Relaxed structures from a DFT study of Fe on Si's site in SiC (F-43m)

They can include metastable forms and reference structures, such as a clean host or a free molecule. Learned potentials proposed many of the starting structures, and made any amorphous part.

A periodic cell (C128FeSi127, net moment 4 μB), relaxed in DD-r2SCAN (15.3% exact exchange):
256
Lattice="-8.6886 8.6886 8.6886 8.6886 -8.6886 8.6886 8.6886 8.6886 -8.6886" pbc="T T T"
Si 8.683 6.516 -6.517
Si 6.505 8.685 -6.503
C 7.599 5.426 -5.426
C 5.415 7.603 -5.416
Si 4.344 4.344 -4.344
Si 8.688 4.343 -4.343
Si 6.513 6.517 -4.343
Si 4.337 8.689 -4.337
C 3.259 3.259 -3.259
C 7.603 3.257 -3.257
C 11.948 3.257 -3.257
C 5.429 5.43 -3.256
C 9.775 5.43 -3.259
C 3.253 7.603 -3.253
C 7.602 7.603 -3.258
C 5.428 9.775 -3.256
C 3.258 11.945 -3.259
Si 4.346 2.173 -2.172
Si 8.688 2.172 -2.171
Si 13.031 2.17 -2.169
Si 2.177 4.349 -2.173
Si 6.517 4.345 -2.172
Si 10.86 4.344 -2.172
Si 4.344 6.518 -2.172
Si 8.688 6.517 -2.173
Si 2.169 8.689 -2.17
Si 6.516 8.689 -2.173
Si 4.344 10.861 -2.171
C 3.261 1.088 -1.088
C 7.602 1.086 -1.085
C 11.946 1.085 -1.085
C 1.093 3.265 -1.085
C 5.432 3.26 -1.087
C 9.774 3.258 -1.086
C 3.26 5.433 -1.085
C 7.603 5.431 -1.086
C 1.084 7.602 -1.084
C 5.431 7.604 -1.086
C 3.257 9.775 -1.085
C 1.085 11.947 -1.086
Fe 0.005 -0.006 0.006
Si 4.343 0.002 -0.001
Si 8.688 0 0
Si 13.031 -0.001 0.002
Si 2.185 2.183 0.004
Si 6.515 2.172 0
Si 10.859 2.172 0.001
Si 0.001 4.346 0.002
Si 8.688 4.344 0
Si 4.351 4.351 0
Si 2.172 6.517 0.001
Si 6.518 6.519 0
Si 0 8.689 0
Si 4.344 8.689 0
Si 2.171 10.862 0
C 3.255 -1.084 1.084
C 7.601 -1.086 1.087
C 11.946 -1.087 1.087
C 16.215 -1.13 1.129
C 5.43 1.086 1.086
C 9.774 1.085 1.085
C 14.112 1.085 1.094
C 1.129 1.162 1.129
C -1.086 3.265 1.094
C 3.272 3.273 1.086
C 7.602 3.257 1.085
C 11.945 3.258 1.087
C 1.086 5.43 1.087
C 5.435 5.435 1.086
C 9.774 5.43 1.086
C -1.085 7.602 1.085
C 3.258 7.603 1.086
C 7.603 7.604 1.086
C 1.086 9.775 1.087
C 5.43 9.775 1.087
C -1.087 11.947 1.086
C 3.258 11.947 1.087
C 1.083 14.122 1.084
Si 4.342 -2.171 2.171
Si 8.688 -2.172 2.172
Si 13.031 -2.175 2.175
Si 2.172 0.005 2.172
Si 6.515 0 2.172
Si 10.86 0 2.173
Si 0.003 2.183 2.185
Si 4.345 2.175 2.172
Si 8.687 2.17 2.17
Si 13.027 2.173 2.178
Si -2.174 4.349 2.178
Si 2.174 4.346 2.175
Si 6.516 4.344 2.171
Si 10.859 4.344 2.172
Si 0 6.517 2.173
Si 4.344 6.516 2.171
Si 8.688 6.516 2.172
Si -2.17 8.689 2.17
Si 2.171 8.688 2.172
Si 6.516 8.688 2.172
Si -0.001 10.862 2.172
Si 4.344 10.861 2.172
Si 2.17 13.035 2.171
C 3.257 -3.258 3.258
C 7.602 -3.259 3.259
C 11.944 -3.26 3.26
C 1.083 -1.084 3.255
C 5.429 -1.087 3.258
C 9.774 -1.086 3.259
C -1.089 1.088 3.261
C 3.262 1.089 3.263
C 7.601 1.085 3.258
C 11.943 1.086 3.261
C -3.26 3.259 3.26
C 1.085 3.273 3.273
C 5.431 3.259 3.259
C 9.773 3.253 3.254
C -1.086 5.433 3.261
C 3.259 5.433 3.26
C 7.602 5.428 3.256
C -3.254 7.603 3.254
C 1.086 7.603 3.259
C 5.43 7.602 3.258
C -1.086 9.775 3.258
C 3.258 9.775 3.259
C -3.26 11.945 3.259
C 1.086 11.947 3.258
Si 4.344 -4.344 4.344
Si 8.693 -4.341 4.342
Si 2.17 -2.171 4.342
Si 6.516 -2.172 4.345
Si 10.86 -2.171 4.345
Si -0.002 0.002 4.343
Si 4.345 0 4.346
Si 8.688 0 4.345
Si -2.173 2.173 4.347
Si 2.171 2.175 4.346
Si 6.516 2.171 4.344
Si 10.858 2.172 4.345
Si -4.345 4.344 4.345
Si 4.343 4.344 4.344
Si 8.688 4.337 4.338
Si -2.172 6.518 4.345
Si 2.17 6.516 4.345
Si 6.515 6.511 4.34
Si -4.338 8.689 4.338
Si -0.001 8.689 4.344
Si 4.341 8.684 4.342
Si -2.172 10.861 4.344
Si 2.171 10.861 4.345
Si -0.001 4.351 4.351
C 7.603 -5.43 5.43
C 5.431 -3.26 5.432
C 9.775 -3.257 5.431
C 3.258 -1.087 5.43
C 7.602 -1.087 5.431
C 1.085 1.086 5.43
C 5.431 1.085 5.431
C 9.773 1.086 5.431
C -1.087 3.26 5.432
C 3.258 3.259 5.432
C 7.601 3.256 5.429
C -3.257 5.43 5.43
C 1.085 5.435 5.435
C 5.429 5.429 5.43
C 9.774 5.416 5.416
C -5.417 7.603 5.416
C -1.087 7.604 5.431
C 3.257 7.602 5.431
C 7.603 7.595 5.425
C -3.257 9.775 5.429
C 1.086 9.775 5.431
C 5.429 9.773 5.43
Si 8.72 -6.505 6.506
Si 6.518 -4.343 6.519
Si 4.344 -2.172 6.517
Si 8.688 -2.171 6.517
Si 2.171 0 6.516
Si 6.516 0 6.517
Si -0.001 2.172 6.516
Si 4.343 2.171 6.516
Si 8.687 2.173 6.517
Si -2.173 4.344 6.517
Si 2.17 4.344 6.517
Si 6.515 4.342 6.516
Si 10.86 4.343 6.513
Si -4.343 6.517 6.513
Si -0.001 6.519 6.519
Si 4.339 6.511 6.516
Si 8.692 6.503 6.507
Si -6.504 8.684 6.507
Si -2.173 8.689 6.517
Si 2.171 8.688 6.517
Si 6.505 8.657 6.506
C 7.548 -7.549 7.551
C 5.429 -5.429 7.604
C 3.258 -3.258 7.603
C 7.603 -3.258 7.604
C 1.086 -1.086 7.602
C 5.43 -1.087 7.603
C -1.086 1.086 7.603
C 3.257 1.085 7.602
C 7.602 1.086 7.603
C -3.258 3.257 7.603
C 1.084 3.257 7.603
C 5.428 3.256 7.602
C -5.426 5.425 7.6
C -1.087 5.431 7.604
C 3.255 5.428 7.603
C 7.6 5.427 7.601
C -3.259 7.602 7.603
C 1.086 7.603 7.604
C 5.423 7.595 7.604
Si 6.504 -6.505 8.72
Si 4.341 -4.341 8.694
Si 2.171 -2.172 8.689
Si 6.516 -2.171 8.689
Si 0 0 8.688
Si 4.344 0 8.688
Si -2.172 2.171 8.689
Si 2.169 2.17 8.688
Si 6.516 2.173 8.688
Si -4.343 4.343 8.689
Si -0.001 4.344 8.689
Si 4.337 4.337 8.689
Si 8.686 4.345 8.687
Si -6.517 6.516 8.683
Si -2.174 6.517 8.689
Si 2.171 6.516 8.689
Si 6.505 6.503 8.692
C 5.43 -3.257 9.776
C 3.258 -1.086 9.775
C 1.084 1.085 9.775
C 5.43 1.086 9.774
C -1.087 3.258 9.775
C 3.253 3.253 9.774
C -3.259 5.43 9.776
C 1.085 5.43 9.775
C 5.415 5.416 9.775
Si 4.344 -2.171 10.861
Si 2.172 0 10.861
Si 0 2.172 10.86
Si 4.344 2.172 10.859
Si -2.173 4.344 10.861
Si 2.172 4.344 10.86
Si 6.512 4.343 10.86
C 3.259 -3.259 11.945
C 1.086 -1.087 11.947
C -1.086 1.085 11.948
C 3.26 1.086 11.944
C -3.258 3.257 11.949
C 1.086 3.258 11.946
Si 2.174 -2.175 13.032
Si 0.001 -0.001 13.032
Si -2.17 2.17 13.032
Si 2.177 2.173 13.029
C 1.093 1.085 14.113
C 1.13 -1.13 16.217

A periodic cell (C128FeSi127, charge -1, net moment 5 μB), relaxed in DD-r2SCAN (15.3% exact exchange):
256
Lattice="-8.6886 8.6886 8.6886 8.6886 -8.6886 8.6886 8.6886 8.6886 -8.6886" pbc="T T T"
C 7.601 7.602 -7.602
Si 8.688 6.517 -6.514
Si 6.515 8.689 -6.516
C 7.601 5.435 -5.425
C 5.429 7.603 -5.429
C 5.43 11.942 -5.425
Si 4.344 4.343 -4.344
Si 8.688 4.346 -4.343
Si 6.515 6.519 -4.342
Si 6.515 10.859 -4.342
Si 4.343 13.031 -4.343
C 7.601 3.258 -3.258
C 11.945 3.257 -3.258
C 5.429 5.431 -3.257
C 9.773 5.43 -3.258
C 3.256 7.602 -3.258
C 7.602 7.604 -3.256
C 5.429 9.773 -3.256
C 3.258 11.947 -3.258
Si 8.685 2.17 -2.171
Si 13.032 2.174 -2.171
Si 2.175 4.34 -2.173
Si 6.515 4.344 -2.172
Si 10.855 4.34 -2.17
Si 4.341 6.517 -2.172
Si 8.69 6.517 -2.171
Si 6.515 8.689 -2.172
Si 4.341 10.86 -2.171
Si 2.176 13.038 -2.17
C 3.257 1.086 -1.085
C 7.6 1.085 -1.085
C 11.946 1.086 -1.086
C 16.289 1.087 -1.087
C 1.085 3.258 -1.086
C 5.43 3.258 -1.085
C 9.769 3.253 -1.086
C 3.258 5.43 -1.085
C 7.602 5.431 -1.086
C 11.931 5.415 -1.085
C 1.086 7.602 -1.085
C 5.429 7.604 -1.087
C 3.257 9.775 -1.085
C 7.602 9.773 -1.087
C 1.1 11.962 -1.085
Si 4.344 0.001 0.003
Si 8.687 0 0.003
Si 17.374 0 -0.002
Si 2.169 2.173 0
Si 6.515 2.172 0.003
Si 10.858 2.171 0.001
Si 4.342 4.346 0
Si 8.687 4.343 0.001
Si 13.029 4.345 0.003
Si 2.167 6.519 -0.002
Si 6.515 6.519 -0.002
Si 10.86 6.514 0.003
Si 0.001 8.701 0.002
Si 4.341 8.689 0
Si 2.17 10.863 0.003
Si 6.515 10.859 -0.002
Si 0.001 13.032 0.003
C 3.257 -1.086 1.086
C 7.602 -1.086 1.087
C 1.08 1.086 1.082
C 5.429 1.087 1.087
C 9.774 1.086 1.086
C 14.118 1.086 1.086
C -1.087 3.257 1.087
C 3.255 3.26 1.084
C 7.601 3.259 1.086
C 11.944 3.255 1.089
C 1.084 5.431 1.086
C 5.43 5.435 1.082
C 9.771 5.429 1.089
C -1.087 7.602 1.087
C 3.258 7.603 1.087
C 7.602 7.603 1.086
C 1.1 9.775 1.102
C 5.429 9.774 1.086
C 3.26 11.949 1.088
C -1.087 11.962 1.102
C 1.087 14.122 1.088
Si 4.346 -2.169 2.176
Si 8.69 -2.174 2.173
Si 13.032 -2.173 2.171
Si 2.166 0.002 2.168
Si 6.515 0 2.179
Si 10.864 -0.002 2.168
Si -0.002 2.173 2.171
Si 4.341 2.175 2.173
Si 8.685 2.169 2.176
Si 13.031 2.171 2.174
Si -2.175 4.34 2.177
Si 2.169 4.346 2.171
Si 6.514 4.349 2.168
Si 10.858 4.342 2.175
Si -0.004 6.519 2.169
Si 4.342 6.517 2.171
Si 8.687 6.516 2.174
Si 2.176 8.69 2.177
Si 6.515 8.689 2.173
Si 0.001 10.863 2.172
Si 4.344 10.861 2.174
Si -2.172 13.038 2.177
Si 2.173 13.035 2.175
C 9.788 -1.086 3.244
C 3.242 1.086 3.244
C 5.429 3.273 3.244
C 3.258 -3.257 3.259
C 1.084 -1.086 3.258
C 5.429 -1.087 3.258
C -1.087 1.086 3.259
C 7.602 1.087 3.258
C 11.946 1.086 3.258
C 1.082 3.26 3.257
C 9.773 3.258 3.26
C -1.087 5.43 3.26
C 3.255 5.433 3.257
C 7.601 5.431 3.258
C 11.944 5.429 3.262
C -3.26 7.602 3.258
C 1.085 7.603 3.26
C 5.43 7.602 3.259
C 9.768 7.603 3.264
C -1.087 9.775 3.258
C 3.262 9.774 3.264
C -3.259 11.947 3.259
C 1.087 11.949 3.262
C 5.429 11.946 3.258
Si 4.346 -4.341 4.348
Si 8.69 -4.344 4.342
Si 2.175 -2.169 4.347
Si 6.527 -2.174 4.343
Si 10.859 -2.174 4.343
Si 0.001 0.001 4.345
Si 4.341 0.012 4.343
Si 8.689 -0.012 4.343
Si 13.029 0 4.345
Si 2.172 2.175 4.342
Si 6.503 2.174 4.343
Si 10.856 2.169 4.348
Si -0.002 4.346 4.344
Si 4.341 4.344 4.343
Si 8.685 4.341 4.348
Si -2.174 6.517 4.343
Si 2.169 6.517 4.344
Si 6.515 6.514 4.345
Si 10.858 6.516 4.346
Si -0.002 8.689 4.342
Si 4.345 8.689 4.347
Si 8.685 8.688 4.347
Si -2.173 10.86 4.342
Si 2.173 10.861 4.346
C 7.602 -5.43 5.431
C 5.429 -3.259 5.43
C 9.788 -3.273 5.431
C 7.67 -1.155 5.362
C 3.256 -1.087 5.43
C 1.086 1.087 5.43
C 9.774 1.087 5.43
C 5.36 1.155 5.362
C -1.087 3.258 5.431
C 3.242 3.273 5.431
C 7.602 3.259 5.43
C -3.259 5.431 5.431
C 1.08 5.435 5.431
C 5.429 5.43 5.431
C 9.774 5.431 5.431
C -5.431 7.603 5.431
C -1.088 7.604 5.43
C 3.257 7.602 5.431
C 7.6 7.602 5.432
C -3.258 9.773 5.43
C 1.085 9.774 5.431
C 5.431 9.775 5.432
C -5.427 11.942 5.431
Si 8.687 -6.514 6.517
Si 6.515 -4.338 6.517
Si 4.341 -2.174 6.529
Si 8.689 -2.174 6.505
Si 2.177 0 6.517
Fe 6.515 0 6.517
Si 10.853 0 6.517
Si 0.001 2.172 6.516
Si 4.341 2.174 6.505
Si 8.689 2.174 6.529
Si -2.173 4.344 6.517
Si 2.166 4.349 6.515
Si 6.515 4.338 6.517
Si -4.343 6.519 6.517
Si -0.003 6.519 6.517
Si 4.344 6.514 6.516
Si 8.687 6.514 6.518
Si -6.518 8.689 6.517
Si -2.173 8.689 6.517
Si 2.171 8.689 6.517
Si 6.515 8.689 6.517
Si -4.343 10.859 6.517
C 5.429 -5.43 7.603
C 7.602 -3.259 7.604
C 1.086 -1.086 7.603
C 3.256 1.087 7.603
C -3.26 3.258 7.602
C 1.084 3.259 7.603
C 5.429 3.259 7.604
C -5.426 5.435 7.602
C -1.088 5.431 7.603
C 3.257 5.431 7.603
C 7.602 5.43 7.603
C -7.604 7.602 7.603
C -3.258 7.604 7.603
C 1.085 7.603 7.603
C 5.431 7.602 7.602
C 5.36 -1.155 7.672
C 7.67 1.155 7.672
Si 6.515 -6.514 8.689
Si 8.685 -4.341 8.686
Si 6.503 -2.174 8.691
Si 0.001 0 8.689
Si 4.341 -0.012 8.691
Si 2.174 2.169 8.686
Si 6.527 2.174 8.691
Si -4.345 4.346 8.69
Si 0 4.343 8.688
Si 4.346 4.341 8.686
Si -6.516 6.517 8.69
Si -2.173 6.517 8.691
Si 2.173 6.516 8.688
Si 6.516 6.514 8.689
Si 4.345 8.688 8.687
C 5.429 -3.273 9.79
C 3.242 -1.086 9.79
C 1.084 1.086 9.776
C 5.429 1.087 9.776
C -1.088 3.253 9.77
C 3.258 3.258 9.774
C -3.259 5.43 9.774
C 1.087 5.429 9.772
C 5.429 5.431 9.776
C 3.262 7.603 9.77
Si 4.341 -2.174 10.861
Si 2.166 -0.002 10.866
Si 6.515 0 10.855
Si 0 2.171 10.86
Si 4.346 2.169 10.858
Si -2.172 4.34 10.857
Si 2.173 4.342 10.859
C -1.088 1.086 11.948
C 3.257 1.086 11.948
C 1.087 3.255 11.945
C -1.087 5.415 11.932
C 3.26 5.429 11.945
Si 4.344 0 13.031
Si -2.173 2.175 13.034
Si 2.173 2.171 13.033
C 1.085 1.086 14.12

A periodic cell (C128FeSi127, charge +1, net moment 1 μB), relaxed in r2SCAN:
256
Lattice="-8.7133 8.7133 8.7133 8.7133 -8.7133 8.7133 8.7133 8.7133 -8.7133" pbc="T T T"
Si 8.736 6.532 -6.532
C 7.623 5.454 -5.454
Si 4.359 4.36 -4.36
Si 8.718 4.358 -4.357
Si 6.536 6.539 -4.357
Si 4.353 8.718 -4.354
C 3.269 3.269 -3.269
C 7.624 3.271 -3.271
C 11.982 3.266 -3.266
C 5.447 5.448 -3.27
C 9.803 5.445 -3.266
C 3.268 7.625 -3.268
C 7.624 7.625 -3.268
C 5.444 9.804 -3.266
C 3.265 11.984 -3.265
Si 4.367 2.185 -2.184
Si 8.714 2.18 -2.179
Si 13.067 2.176 -2.176
Si 2.183 4.364 -2.184
Si 6.537 4.36 -2.18
Si 10.892 4.355 -2.176
Si 4.358 6.537 -2.18
Si 8.713 6.535 -2.177
Si 2.178 8.714 -2.178
Si 6.534 8.714 -2.177
Si 4.354 10.893 -2.176
Si 2.177 13.07 -2.174
C 3.276 1.093 -1.093
C 7.624 1.09 -1.09
C 11.979 1.089 -1.088
C 16.326 1.082 -1.081
C 1.091 3.272 -1.091
C 5.449 3.27 -1.091
C 9.802 3.268 -1.089
C 14.159 3.264 -1.087
C 3.268 5.447 -1.09
C 7.624 5.447 -1.089
C 1.089 7.624 -1.089
C 5.446 7.625 -1.089
C 3.267 9.803 -1.088
C 1.088 11.982 -1.088
Fe -0.001 0 0
Si 4.364 0 0
Si 8.713 0 0
Si 13.061 0 0
Si 2.19 2.189 -0.025
Si 6.537 2.179 -0.001
Si 10.888 2.179 0.001
Si 15.236 2.189 0.026
Si -0.001 4.362 0
Si 4.359 4.359 -0.005
Si 8.713 4.357 0
Si 13.066 4.359 0.005
Si 2.178 6.537 -0.001
Si 6.535 6.535 -0.001
Si -0.001 8.713 0
Si 4.356 8.713 0
Si 2.178 10.89 0.001
Si -0.001 13.065 0
C 3.276 -1.093 1.093
C 7.624 -1.09 1.09
C 11.979 -1.089 1.089
C 16.326 -1.082 1.082
C 1.1 1.082 1.082
C 5.447 1.089 1.089
C 9.801 1.09 1.09
C 14.149 1.093 1.093
C -1.092 3.272 1.092
C 3.266 3.264 1.088
C 7.624 3.268 1.089
C 11.977 3.27 1.091
C 1.088 5.445 1.088
C 5.444 5.445 1.089
C 9.801 5.447 1.09
C -1.09 7.624 1.089
C 3.267 7.624 1.089
C 7.623 7.624 1.09
C 1.089 9.803 1.089
C 5.446 9.802 1.09
C -1.09 11.982 1.088
C 3.269 11.98 1.091
C 1.091 14.155 1.092
Si 4.367 -2.185 2.185
Si 8.714 -2.18 2.18
Si 13.067 -2.176 2.176
Si 2.19 -0.025 2.189
Si 6.537 -0.001 2.18
Si 10.888 0.001 2.18
Si 15.236 0.025 2.189
Si -0.024 2.181 2.181
Si 4.359 2.176 2.176
Si 8.712 2.18 2.18
Si 13.059 2.185 2.185
Si -2.184 4.364 2.184
Si 2.177 4.357 2.175
Si 6.534 4.355 2.177
Si 10.888 4.36 2.181
Si -0.001 6.536 2.178
Si 4.354 6.534 2.176
Si 8.712 6.535 2.177
Si -2.179 8.714 2.178
Si 2.178 8.712 2.178
Si 6.534 8.712 2.177
Si 0 10.89 2.178
Si 4.358 10.889 2.18
Si 2.183 13.062 2.184
C 3.269 -3.269 3.27
C 7.624 -3.271 3.272
C 11.982 -3.266 3.266
C 1.091 -1.092 3.272
C 5.449 -1.091 3.27
C 9.802 -1.089 3.268
C 14.159 -1.088 3.265
C -1.092 1.092 3.272
C 3.266 1.088 3.265
C 7.624 1.089 3.268
C 11.977 1.091 3.27
C -3.27 3.269 3.27
C 1.089 3.259 3.259
C 5.444 3.266 3.266
C 9.801 3.271 3.272
C -1.091 5.447 3.268
C 3.265 5.443 3.265
C 7.623 5.445 3.267
C -3.269 7.625 3.269
C 1.088 7.624 3.267
C 5.444 7.623 3.267
C -1.089 9.803 3.267
C 3.268 9.802 3.269
C -3.266 11.984 3.265
C 1.089 11.98 3.268
Si 6.529 6.529 4.349
Si 4.359 -4.36 4.36
Si 8.718 -4.358 4.358
Si 2.183 -2.184 4.365
Si 6.537 -2.18 4.36
Si 10.892 -2.176 4.355
Si -0.001 0 4.362
Si 4.359 -0.005 4.359
Si 8.713 0 4.358
Si -2.184 2.184 4.365
Si 2.177 2.174 4.357
Si 6.534 2.176 4.355
Si 10.888 2.18 4.36
Si -4.36 4.36 4.36
Si -0.005 4.356 4.356
Si 4.353 4.353 4.354
Si 8.708 4.358 4.358
Si -2.179 6.537 4.359
Si 2.175 6.533 4.354
Si -4.354 8.718 4.355
Si -0.001 8.713 4.356
Si 4.353 8.708 4.355
Si -2.176 10.894 4.354
Si 2.178 10.89 4.359
Si 6.536 10.888 4.357
C 5.447 -3.271 5.449
C 9.803 -3.267 5.445
C 3.268 -1.09 5.447
C 7.624 -1.09 5.447
C 1.088 1.088 5.445
C 5.444 1.089 5.445
C 9.801 1.09 5.447
C -1.091 3.268 5.447
C 3.265 3.265 5.443
C 7.623 3.267 5.445
C -3.27 5.448 5.448
C 1.088 5.442 5.442
C 5.443 5.444 5.444
C -5.447 7.626 5.449
C -1.089 7.624 5.446
C 3.263 7.622 5.444
C 7.622 7.622 5.441
C -3.265 9.804 5.444
C 1.088 9.802 5.446
C 5.446 9.801 5.449
C 7.623 -5.454 5.454
C 9.802 5.454 5.454
Si 8.736 -6.532 6.532
Si 6.536 -4.357 6.539
Si 4.358 -2.18 6.538
Si 8.713 -2.177 6.536
Si 2.178 -0.001 6.537
Si 6.535 -0.001 6.536
Si -0.001 2.178 6.537
Si 4.354 2.176 6.534
Si 8.712 2.177 6.536
Si 6.529 4.349 6.53
Si -2.179 4.358 6.537
Si 2.175 4.353 6.533
Si -4.355 6.537 6.538
Si -0.002 6.534 6.534
Si 4.346 6.529 6.529
Si 8.689 6.532 6.532
Si -6.524 8.739 6.525
Si -2.176 8.714 6.534
Si 2.175 8.712 6.534
Si 6.522 8.688 6.525
C 3.268 -3.269 7.625
C 7.624 -3.268 7.625
C 1.089 -1.089 7.624
C 5.446 -1.089 7.625
C -1.09 1.089 7.624
C 3.267 1.089 7.624
C 7.623 1.089 7.624
C -3.269 3.269 7.625
C 1.088 3.266 7.624
C 5.444 3.266 7.623
C -5.447 5.449 7.626
C -1.089 5.446 7.625
C 3.263 5.444 7.622
C 7.622 5.441 7.622
C -7.614 7.632 7.632
C -3.266 7.625 7.625
C 1.088 7.623 7.623
C 5.436 7.62 7.62
Si 2.178 -2.178 8.714
Si 6.534 -2.177 8.715
Si -0.001 0 8.714
Si 4.356 0 8.714
Si -2.179 2.178 8.714
Si 2.178 2.178 8.713
Si 6.534 2.177 8.713
Si -4.354 4.355 8.719
Si -0.001 4.356 8.714
Si 4.353 4.355 8.708
Si -6.524 6.525 8.739
Si -2.176 6.534 8.715
Si 2.175 6.534 8.713
Si 6.522 6.525 8.688
C 5.444 -3.266 9.804
C 3.267 -1.089 9.803
C 1.089 1.089 9.803
C 5.446 1.089 9.802
C -1.089 3.266 9.803
C 3.268 3.269 9.802
C -3.265 5.444 9.805
C 1.088 5.446 9.803
C 5.446 5.449 9.801
Si 4.354 -2.176 10.893
Si 2.178 0.001 10.89
Si 0 2.178 10.891
Si 4.358 2.18 10.889
Si -2.176 4.353 10.894
Si 2.178 4.358 10.89
Si 6.536 4.357 10.888
C 3.265 -3.265 11.984
C 1.088 -1.088 11.982
C -1.09 1.088 11.982
C 3.268 1.09 11.98
C -3.266 3.265 11.984
C 1.089 3.268 11.98
Si 2.177 -2.174 13.07
Si -0.001 0 13.065
Si 2.183 2.184 13.063
C 1.091 1.092 14.155
